Relaxed structures from a DFT study of Zn on C's site in SiC (P63mc); 4H polytype, hexagonal (h) C site

They can include metastable forms, forms that only their symmetry keeps from distorting, and reference structures, such as a clean host or a free molecule. Many lattices were held, and may come from another functional.

A supercell with the defect (35 C, 36 Si and 1 Zn atoms, charge +1, net moment 3 μB), relaxed in r2SCAN:
72
Lattice="9.228 0 0 4.614 7.9917 0 0 0 10.0714" pbc="T T T"
Si 4.615 2.662 0.007
Si 3.077 5.327 0.007
Si 6.154 5.327 0.007
Si 9.229 5.328 0
Si 7.693 7.989 0
Si 10.765 7.99 0
C 1.574 2.682 1.826
C 7.657 2.683 1.826
C 4.615 7.951 1.826
C 3.076 -0.001 1.892
C 6.154 -0.001 1.892
C 4.615 2.664 1.887
C 3.078 5.326 1.887
C 6.152 5.326 1.887
C 9.229 5.325 1.892
Si 9.229 1.775 2.188
Si 3.081 1.776 2.505
Si 6.149 1.776 2.505
Si 4.615 4.439 2.513
Si 7.688 4.442 2.505
Si 10.77 4.442 2.505
Si 6.154 7.098 2.505
Si 9.229 7.102 2.52
Si 12.304 7.098 2.505
C 3.115 1.77 4.403
C 6.115 1.771 4.403
Zn 9.229 1.775 4.381
C 4.615 4.439 4.411
C 7.676 4.474 4.403
C 10.783 4.474 4.403
C 6.176 7.071 4.403
C 9.229 7.102 4.411
C 12.282 7.072 4.403
Si 4.615 2.668 5.039
Si 3.082 5.324 5.039
Si 6.149 5.324 5.039
Si 9.229 5.333 5.039
Si 7.697 7.987 5.039
Si 10.761 7.987 5.039
Si 1.767 2.794 5.145
Si 7.464 2.794 5.145
Si 4.615 7.728 5.145
C 4.615 2.664 6.924
C 3.078 5.326 6.924
C 6.153 5.326 6.924
C 9.229 5.329 6.919
C 7.693 7.989 6.919
C 10.765 7.99 6.919
C 1.565 2.678 6.981
C 7.665 2.678 6.981
C 4.615 7.961 6.981
Si 1.552 0.879 7.557
Si 4.615 0.886 7.558
Si 7.678 0.879 7.557
Si 3.103 3.566 7.585
Si 6.127 3.566 7.585
Si 9.229 3.565 7.557
Si 4.615 6.185 7.584
Si 7.692 6.215 7.558
Si 10.767 6.215 7.558
C 1.543 0.884 9.439
C 4.615 0.888 9.45
C 7.687 0.884 9.439
C 9.229 3.555 9.439
C 7.69 6.214 9.45
C 10.768 6.214 9.45
C 3.097 3.563 9.45
C 6.133 3.562 9.45
C 4.615 6.191 9.45
Si 1.559 2.674 10.02
Si 7.671 2.674 10.02
Si 4.615 7.968 10.02

A supercell with the defect (127 C, 128 Si and 1 Zn atoms, charge +1, net moment 3 μB), relaxed in r2SCAN:
256
Lattice="12.304 0 0 6.152 10.6556 0 0 0 20.1428" pbc="T T T"
C 1.573 2.684 1.823
C 10.731 2.685 1.824
C 6.152 10.614 1.824
C 3.073 0.001 1.889
C 6.152 0 1.887
C 9.23 0.001 1.889
C 4.617 2.667 1.878
C 7.686 2.667 1.878
C 3.08 5.328 1.878
C 6.152 5.327 1.881
C 9.223 5.328 1.879
C 12.303 5.325 1.889
C 4.615 7.987 1.878
C 7.688 7.987 1.879
C 10.765 7.991 1.887
C 13.842 7.991 1.887
Si 12.304 1.776 2.195
Si 3.086 1.78 2.502
Si 6.152 1.778 2.509
Si 9.219 1.78 2.502
Si 4.617 4.442 2.511
Si 7.688 4.442 2.511
Si 10.759 4.447 2.504
Si 13.85 4.447 2.503
Si 6.153 7.101 2.511
Si 9.227 7.103 2.512
Si 12.304 7.106 2.517
Si 15.382 7.103 2.51
Si 7.692 9.758 2.504
Si 10.768 9.767 2.517
Si 13.841 9.767 2.517
Si 16.917 9.758 2.503
C 3.136 1.776 4.406
C 6.154 1.773 4.407
C 9.172 1.777 4.405
Zn 12.304 1.776 4.398
C 4.621 4.445 4.411
C 7.688 4.445 4.411
C 10.739 4.489 4.407
C 13.871 4.492 4.406
C 6.155 7.1 4.411
C 9.232 7.106 4.409
C 12.305 7.106 4.412
C 15.378 7.107 4.407
C 7.719 9.72 4.407
C 16.891 9.719 4.406
C 10.768 9.768 4.412
C 13.842 9.768 4.412
Si 4.651 2.673 5.044
Si 7.654 2.674 5.044
Si 6.153 5.329 5.041
Si 12.304 5.337 5.042
Si 3.102 5.356 5.044
Si 9.206 5.357 5.042
Si 4.604 7.956 5.044
Si 7.704 7.958 5.042
Si 10.767 7.993 5.038
Si 13.84 7.993 5.038
Si 9.235 10.651 5.042
Si 12.304 10.653 5.038
Si 15.373 10.651 5.042
Si 1.78 2.804 5.146
Si 10.523 2.805 5.147
Si 6.152 10.374 5.148
C 3.077 0 6.925
C 6.152 0.001 6.924
C 9.228 0 6.925
C 4.619 2.667 6.932
C 7.685 2.667 6.932
C 3.082 5.331 6.932
C 6.152 5.328 6.93
C 9.223 5.331 6.931
C 12.304 5.328 6.925
C 4.615 7.986 6.932
C 7.69 7.986 6.931
C 10.766 7.992 6.924
C 13.843 7.992 6.924
C 1.567 2.681 6.987
C 10.738 2.681 6.986
C 6.153 10.623 6.986
Si 1.549 0.882 7.573
Si 4.617 0.888 7.562
Si 7.686 0.888 7.562
Si 10.755 0.881 7.573
Si 3.104 3.568 7.602
Si 6.151 3.554 7.571
Si 9.199 3.569 7.601
Si 12.304 3.564 7.573
Si 4.616 6.214 7.57
Si 7.688 6.214 7.57
Si 10.763 6.218 7.562
Si 13.843 6.218 7.562
Si 6.152 8.845 7.601
Si 9.229 8.876 7.562
Si 12.303 8.879 7.558
Si 15.378 8.876 7.562
C 12.302 8.878 9.449
C 1.537 0.886 9.457
C 4.612 0.887 9.452
C 7.688 0.887 9.452
C 10.763 0.886 9.457
C 3.085 3.556 9.476
C 6.15 3.551 9.458
C 9.216 3.556 9.476
C 12.302 3.551 9.457
C 4.613 6.214 9.458
C 7.688 6.214 9.457
C 10.763 6.214 9.452
C 13.841 6.213 9.452
C 6.15 8.866 9.476
C 9.225 8.878 9.452
C 15.379 8.878 9.452
Si 1.539 2.664 10.083
Si 4.618 2.662 10.088
Si 7.684 2.662 10.088
Si 10.763 2.664 10.083
Si 6.151 5.327 10.084
Si 9.226 5.332 10.088
Si 12.303 5.329 10.08
Si 15.381 5.332 10.088
Si 7.693 7.987 10.088
Si 10.766 7.991 10.076
Si 13.84 7.991 10.076
Si 16.913 7.987 10.088
Si 6.151 10.653 10.083
Si 9.229 10.654 10.08
Si 12.303 10.654 10.076
Si 15.377 10.654 10.08
C 0 0 11.964
C 3.077 -0.001 11.962
C 6.152 -0.001 11.96
C 9.227 -0.001 11.962
C 1.538 2.664 11.964
C 4.616 2.662 11.968
C 7.688 2.662 11.968
C 10.766 2.664 11.964
C 6.152 5.328 11.965
C 9.228 5.33 11.968
C 12.304 5.329 11.962
C 15.38 5.33 11.968
C 7.692 7.991 11.967
C 10.766 7.992 11.96
C 13.841 7.992 11.96
C 16.916 7.991 11.967
Si 3.077 1.776 12.593
Si 6.153 1.774 12.596
Si 9.228 1.776 12.593
Si 12.305 1.777 12.593
Si 4.615 4.441 12.595
Si 7.691 4.441 12.595
Si 10.767 4.441 12.593
Si 13.842 4.441 12.593
Si 6.153 7.104 12.595
Si 9.231 7.106 12.596
Si 12.305 7.106 12.592
Si 15.378 7.106 12.596
Si 7.692 9.768 12.593
Si 10.768 9.768 12.592
Si 13.842 9.768 12.592
Si 16.918 9.768 12.593
C 3.078 1.777 14.483
C 6.154 1.775 14.484
C 9.23 1.777 14.483
C 12.306 1.778 14.482
C 4.616 4.442 14.485
C 7.692 4.442 14.485
C 10.769 4.442 14.483
C 13.844 4.442 14.483
C 6.154 7.106 14.485
C 9.232 7.107 14.484
C 12.306 7.107 14.483
C 15.38 7.107 14.484
C 7.693 9.769 14.483
C 10.769 9.769 14.483
C 13.843 9.769 14.483
C 16.919 9.769 14.483
Si 0.001 0 15.101
Si 3.079 0 15.103
Si 6.153 0 15.107
Si 9.227 0 15.103
Si 1.54 2.665 15.101
Si 4.616 2.663 15.102
Si 7.69 2.663 15.103
Si 10.767 2.665 15.101
Si 3.076 5.331 15.102
Si 6.153 5.329 15.105
Si 9.23 5.33 15.103
Si 12.305 5.331 15.103
Si 4.613 7.992 15.103
Si 7.693 7.992 15.103
Si 10.768 7.993 15.107
Si 13.842 7.993 15.107
C 6.152 -0.001 16.994
C 1.54 2.665 16.987
C 4.617 2.662 16.987
C 7.688 2.662 16.987
C 10.764 2.665 16.987
C 6.152 5.328 16.991
C 9.228 5.331 16.987
C 12.304 5.331 16.989
C 15.38 5.331 16.987
C 7.693 7.99 16.988
C 10.767 7.992 16.994
C 13.841 7.992 16.994
C 16.915 7.991 16.988
C 6.152 10.654 16.987
C 9.231 10.654 16.989
C 15.378 10.654 16.989
Si 1.541 0.886 17.606
Si 4.614 0.887 17.619
Si 7.689 0.887 17.619
Si 10.762 0.886 17.606
Si 3.082 3.555 17.604
Si 6.151 3.551 17.616
Si 9.221 3.555 17.605
Si 12.303 3.555 17.606
Si 4.613 6.215 17.616
Si 7.689 6.215 17.617
Si 10.765 6.216 17.62
Si 13.841 6.216 17.619
Si 6.151 8.871 17.605
Si 9.228 8.879 17.619
Si 12.303 8.879 17.623
Si 15.379 8.879 17.619
C 1.539 0.885 19.5
C 4.612 0.886 19.516
C 7.688 0.886 19.516
C 10.761 0.885 19.5
C 3.089 3.559 19.492
C 6.15 3.551 19.511
C 9.211 3.559 19.492
C 12.302 3.553 19.5
C 4.613 6.213 19.511
C 7.687 6.213 19.511
C 10.764 6.214 19.516
C 13.84 6.214 19.516
C 6.15 8.86 19.492
C 9.226 8.878 19.516
C 12.302 8.878 19.519
C 15.378 8.878 19.516
Si 1.557 2.675 20.081
Si 4.617 2.665 20.129
Si 7.685 2.665 20.129
Si 10.745 2.675 20.081
Si 3.079 5.329 20.13
Si 6.151 5.327 20.132
Si 9.223 5.33 20.13
Si 12.303 5.328 20.134
Si 4.613 7.986 20.13
Si 7.689 7.986 20.13
Si 10.765 7.991 20.138
Si 13.841 7.991 20.138
Si 6.151 10.631 20.081
Si 9.228 10.654 20.134
Si 12.303 10.654 20.138
Si 15.378 10.654 20.134

A supercell with the defect (35 C, 36 Si and 1 Zn atoms, charge +1, net moment 3 μB), relaxed in HSE06 with r2SCAN's correction to the forces for the k-mesh:
72
Lattice="9.2062 0 0 4.6031 7.9728 0 0 0 10.0483" pbc="T T T"
Si 4.6 2.654 0.009
Si 6.135 5.313 0.009
Si 9.203 5.315 0.001
Si 12.271 5.313 0.009
Si 7.67 7.969 0.001
Si 10.735 7.97 0.001
C 1.57 2.677 1.821
C 7.636 2.678 1.821
C 4.603 7.93 1.821
C 3.067 0 1.889
C 6.138 0 1.889
C 4.603 2.658 1.885
C 3.069 5.314 1.885
C 6.136 5.314 1.885
C 9.206 5.313 1.889
Si 9.209 1.773 2.162
Si 3.075 1.775 2.501
Si 6.136 1.775 2.501
Si 4.605 4.431 2.509
Si 7.671 4.434 2.501
Si 10.746 4.433 2.501
Si 6.141 7.084 2.501
Si 9.209 7.089 2.516
Si 12.276 7.085 2.501
C 3.112 1.772 4.394
C 6.106 1.773 4.393
Zn 9.212 1.778 4.364
C 4.609 4.435 4.402
C 7.663 4.47 4.394
C 10.761 4.47 4.393
C 6.167 7.062 4.393
C 9.212 7.093 4.402
C 12.258 7.063 4.394
Si 3.077 0 5.028
Si 6.135 0.001 5.028
Si 4.606 2.665 5.028
Si 3.075 5.316 5.028
Si 6.136 5.316 5.028
Si 9.209 5.325 5.028
Si 1.772 2.796 5.141
Si 7.439 2.797 5.141
Si 4.606 7.704 5.14
C 4.603 2.658 6.908
C 3.07 5.315 6.908
C 6.138 5.314 6.908
C 9.207 5.317 6.905
C 7.674 7.971 6.905
C 10.739 7.972 6.905
C 1.561 2.673 6.97
C 7.646 2.673 6.97
C 4.604 7.942 6.97
Si 1.545 0.876 7.541
Si 4.601 0.883 7.542
Si 7.657 0.876 7.541
Si 9.204 3.556 7.541
Si 7.67 6.199 7.542
Si 10.738 6.199 7.542
Si 3.094 3.557 7.569
Si 6.108 3.557 7.569
Si 4.601 6.167 7.569
C 1.532 0.878 9.419
C 4.597 0.882 9.429
C 7.661 0.878 9.419
C 9.2 3.543 9.419
C 3.084 3.551 9.43
C 6.109 3.551 9.43
C 4.597 6.17 9.43
C 7.664 6.195 9.429
C 10.735 6.195 9.429
Si 1.552 2.668 9.995
Si 7.647 2.668 9.995
Si 4.6 7.946 9.995

A supercell with the defect (35 C, 36 Si and 1 Zn atoms, charge +1, net moment 3 μB), relaxed in PBEsol with r2SCAN's correction to the forces for the k-mesh:
72
Lattice="9.2371 0 0 4.6185 7.9995 0 0 0 10.0796" pbc="T T T"
Si 4.614 2.663 0.009
Si 6.155 5.331 0.009
Si 9.233 5.333 0.001
Si 12.311 5.331 0.009
Si 7.695 7.996 0.001
Si 10.771 7.996 0.001
C 1.575 2.686 1.83
C 7.66 2.687 1.829
C 4.618 7.955 1.829
C 3.078 -0.001 1.894
C 6.159 0 1.894
C 4.618 2.666 1.891
C 3.079 5.331 1.891
C 6.157 5.332 1.891
C 9.237 5.331 1.894
Si 9.238 1.778 2.179
Si 3.085 1.78 2.509
Si 6.156 1.781 2.509
Si 4.621 4.446 2.516
Si 7.697 4.449 2.509
Si 10.781 4.448 2.509
Si 6.161 7.108 2.509
Si 9.24 7.112 2.523
Si 12.317 7.108 2.509
C 3.124 1.777 4.406
C 6.127 1.779 4.405
Zn 9.244 1.785 4.382
C 4.625 4.45 4.414
C 7.691 4.487 4.405
C 10.796 4.487 4.406
C 6.189 7.087 4.405
C 9.244 7.117 4.415
C 12.299 7.088 4.406
Si 3.087 0 5.044
Si 6.156 0.001 5.044
Si 4.622 2.676 5.044
Si 3.088 5.334 5.044
Si 6.155 5.334 5.044
Si 9.24 5.343 5.044
Si 1.777 2.805 5.155
Si 7.467 2.807 5.154
Si 4.623 7.734 5.154
C 4.618 2.666 6.929
C 3.079 5.333 6.929
C 6.159 5.332 6.929
C 9.238 5.335 6.926
C 7.7 7.998 6.926
C 10.775 7.998 6.926
C 1.564 2.68 6.992
C 7.674 2.68 6.992
C 4.619 7.971 6.992
Si 1.55 0.879 7.565
Si 4.616 0.885 7.565
Si 7.683 0.879 7.564
Si 3.104 3.568 7.591
Si 6.129 3.569 7.591
Si 9.235 3.568 7.565
Si 4.616 6.187 7.591
Si 7.696 6.219 7.565
Si 10.774 6.22 7.565
C 1.537 0.881 9.449
C 7.686 0.881 9.449
C 9.23 3.555 9.449
C 4.611 0.884 9.458
C 3.093 3.562 9.459
C 6.129 3.562 9.459
C 4.612 6.19 9.459
C 7.689 6.215 9.458
C 10.771 6.216 9.458
Si 1.555 2.675 10.028
Si 7.674 2.675 10.028
Si 4.615 7.974 10.027
